Relaxed structures from a DFT study of the 180° domain wall on (11-20) in wurtzite Al0.958B0.042N

They can include metastable forms and reference structures, such as a clean host or a free molecule. Learned potentials proposed many of the starting structures, and made any amorphous part.

The alloy with the wall at one place (Al115B5N120), relaxed in r2SCAN+rVV10:
240
Lattice="9.8801 0 0 0 10.6783 0 0.0076 2.6738 23.1944" pbc="T T T"
N 2.775 2.934 0.819
N 7.721 2.948 0.82
Al 4.688 2.958 0.814
Al 9.633 2.96 0.841
N 0.315 4.738 0.845
Al 2.229 4.701 0.823
N 5.236 4.724 0.788
Al 7.152 4.707 0.814
N 2.764 8.262 0.832
Al 4.691 8.288 0.831
N 7.724 8.289 0.819
Al 2.226 10.031 0.819
Al 7.146 10.042 0.811
N 0.32 10.052 0.811
N 5.234 10.059 0.803
Al 9.626 8.307 0.882
Al 2.202 2.032 2.345
N 5.259 2.047 2.346
Al 7.144 2.042 2.345
N 2.788 5.627 2.346
Al 4.681 5.623 2.344
Al 4.676 10.94 2.349
N 7.733 10.943 2.337
N 0.318 2.007 2.362
N 7.728 5.603 2.352
Al 9.608 5.644 2.383
Al 2.164 7.403 2.38
N 5.309 7.395 2.357
Al 7.202 7.396 2.363
N 2.784 10.93 2.361
Al 9.609 10.891 2.352
N 0.252 7.481 2.528
N 2.789 2.934 3.888
Al 4.676 2.937 3.901
N 7.724 2.928 3.902
Al 9.612 2.923 3.894
N 0.322 4.705 3.89
Al 2.211 4.717 3.889
N 5.252 4.723 3.919
Al 7.142 4.711 3.904
N 2.828 8.274 3.883
Al 4.695 8.278 3.892
N 7.933 8.273 3.898
B 9.579 8.275 3.896
N 0.248 9.851 3.888
Al 2.168 10.008 3.887
N 5.306 10.05 3.89
Al 7.205 10.036 3.893
N 0.246 7.485 5.257
N 0.313 2.01 5.426
Al 2.207 2.037 5.429
N 2.788 5.634 5.421
Al 9.618 5.638 5.4
Al 2.165 7.408 5.385
N 5.317 7.394 5.415
Al 7.212 7.391 5.428
N 2.784 10.93 5.412
Al 4.686 10.933 5.435
N 7.727 10.937 5.449
Al 9.61 10.886 5.42
Al 7.149 2.048 5.462
N 5.256 2.064 5.463
Al 4.68 5.635 5.478
N 7.726 5.59 5.455
N 2.787 8.259 6.944
Al 9.617 8.275 6.935
N 2.788 2.938 6.97
Al 4.673 2.977 7.014
N 7.723 2.959 7.017
Al 9.625 2.956 6.965
Al 2.27 4.738 6.978
Al 7.109 4.742 7.023
N 0.367 4.75 6.951
Al 4.682 8.21 6.975
N 7.726 8.253 7.014
N 0.325 10.047 6.976
Al 2.211 10.044 6.965
N 5.252 10.012 6.985
Al 7.142 10.038 6.99
N 5.191 4.822 7.146
N 5.271 2.032 8.508
N 0.308 2.065 8.519
Al 2.207 2.054 8.518
N 2.998 5.608 8.509
B 4.648 5.608 8.515
N 7.77 5.585 8.543
Al 9.636 5.602 8.501
N 5.196 7.182 8.517
N 0.359 7.375 8.484
Al 2.265 7.366 8.503
N 2.782 10.947 8.504
Al 4.67 10.935 8.507
N 7.738 10.945 8.514
Al 9.621 10.95 8.509
Al 7.149 2.035 8.568
Al 7.116 7.34 8.554
N 5.2 4.822 9.882
N 2.846 2.931 10.05
Al 4.734 2.971 10.021
N 0.369 4.708 10.027
Al 2.282 4.718 10.028
Al 7.106 4.705 10.049
Al 4.674 8.228 10.041
Al 9.62 8.28 10.038
N 5.261 10.025 10.03
Al 9.589 2.936 10.074
N 2.788 8.279 10.051
N 7.718 8.299 10.096
N 0.31 10.068 10.063
Al 2.211 10.065 10.055
Al 7.142 10.102 10.068
N 7.659 2.861 10.222
Al 4.676 5.63 11.548
N 7.742 5.622 11.547
N 0.367 2.044 11.572
Al 2.232 2.057 11.583
N 5.473 2.076 11.559
B 7.104 2.078 11.586
N 2.797 5.622 11.588
Al 9.622 5.613 11.556
N 0.308 7.392 11.599
Al 2.192 7.394 11.597
N 5.265 7.393 11.605
N 2.843 10.973 11.58
Al 4.741 10.977 11.573
Al 9.568 10.992 11.587
N 7.661 11.139 11.599
Al 7.143 7.386 11.657
N 7.655 2.863 12.928
Al 9.586 2.939 13.039
N 2.853 2.967 13.075
Al 4.782 2.97 13.079
N 0.277 4.694 13.085
Al 2.203 4.697 13.092
N 5.31 4.741 13.082
Al 7.209 4.717 13.061
N 2.765 8.302 13.109
Al 4.682 8.313 13.115
Al 9.572 8.29 13.131
N 0.278 10.053 13.094
Al 2.209 10.056 13.082
N 5.257 10.061 13.099
Al 7.16 10.052 13.112
N 7.682 8.226 13.262
Al 2.915 2.047 14.701
Al 7.783 2.035 14.652
N 4.818 2.055 14.714
N 9.695 2.067 14.685
Al 0.346 5.632 14.707
N 2.258 5.638 14.707
Al 5.423 5.699 14.7
N 7.356 5.824 14.67
Al 2.87 7.372 14.728
N 4.746 7.393 14.746
B 7.914 7.372 14.719
Al 0.4 10.99 14.714
N 2.312 10.977 14.709
Al 5.358 10.971 14.725
N 7.259 10.962 14.72
N 9.545 7.363 14.757
N 7.325 8.174 16.04
Al 0.427 2.951 16.211
N 2.321 2.957 16.222
Al 5.374 2.969 16.233
N 7.253 2.993 16.177
Al 2.903 4.745 16.211
N 9.719 4.724 16.244
N 4.8 4.771 16.222
Al 7.845 4.785 16.2
Al 0.381 8.269 16.241
N 2.275 8.273 16.242
Al 5.422 8.274 16.224
Al 2.89 10.047 16.22
N 4.78 10.033 16.222
Al 7.857 10.009 16.178
N 9.728 10.058 16.231
Al 7.839 2.044 17.726
Al 7.787 7.386 17.73
N 7.258 10.918 17.729
Al 0.435 5.628 17.778
N 2.337 5.637 17.769
N 7.249 5.605 17.768
Al 5.372 5.657 17.803
Al 2.941 7.423 17.797
N 9.677 7.397 17.796
Al 0.427 10.937 17.787
N 2.331 10.933 17.786
Al 5.375 10.885 17.775
Al 2.904 12.721 17.767
N 4.798 12.694 17.769
N 9.73 12.723 17.756
N 4.872 7.507 17.92
Al 0.431 2.936 19.306
N 2.32 2.937 19.309
Al 5.38 2.926 19.302
N 7.268 2.925 19.29
Al 2.901 4.721 19.307
N 4.787 4.709 19.303
Al 7.85 4.713 19.3
N 9.739 4.722 19.316
Al 0.417 8.281 19.318
N 2.285 8.278 19.31
B 5.414 8.286 19.285
N 7.06 8.277 19.267
N 4.863 9.857 19.311
Al 2.944 10.013 19.314
Al 7.786 10.039 19.299
N 9.686 10.049 19.327
N 4.863 7.488 20.666
N 2.327 5.634 20.848
N 7.258 5.609 20.842
Al 5.382 5.651 20.81
Al 2.951 7.409 20.815
Al 7.786 7.401 20.821
N 2.327 10.931 20.845
Al 5.383 10.893 20.849
N 4.792 12.688 20.834
Al 0.433 5.63 20.861
N 9.681 7.4 20.852
Al 0.434 10.939 20.871
N 7.261 10.941 20.859
Al 2.908 12.713 20.852
Al 7.847 12.72 20.851
N 9.732 12.722 20.858
Al 5.369 8.31 22.321
N 2.343 2.944 22.379
Al 0.427 2.963 22.379
Al 5.351 2.965 22.354
N 7.263 2.951 22.372
Al 2.889 4.712 22.369
N 4.801 4.747 22.351
Al 7.833 4.711 22.376
N 9.749 4.728 22.392
Al 0.419 8.289 22.38
N 2.345 8.26 22.366
N 7.269 8.291 22.373
Al 2.885 10.029 22.387
Al 7.85 10.044 22.389
N 4.79 10.054 22.392
N 9.764 10.057 22.43
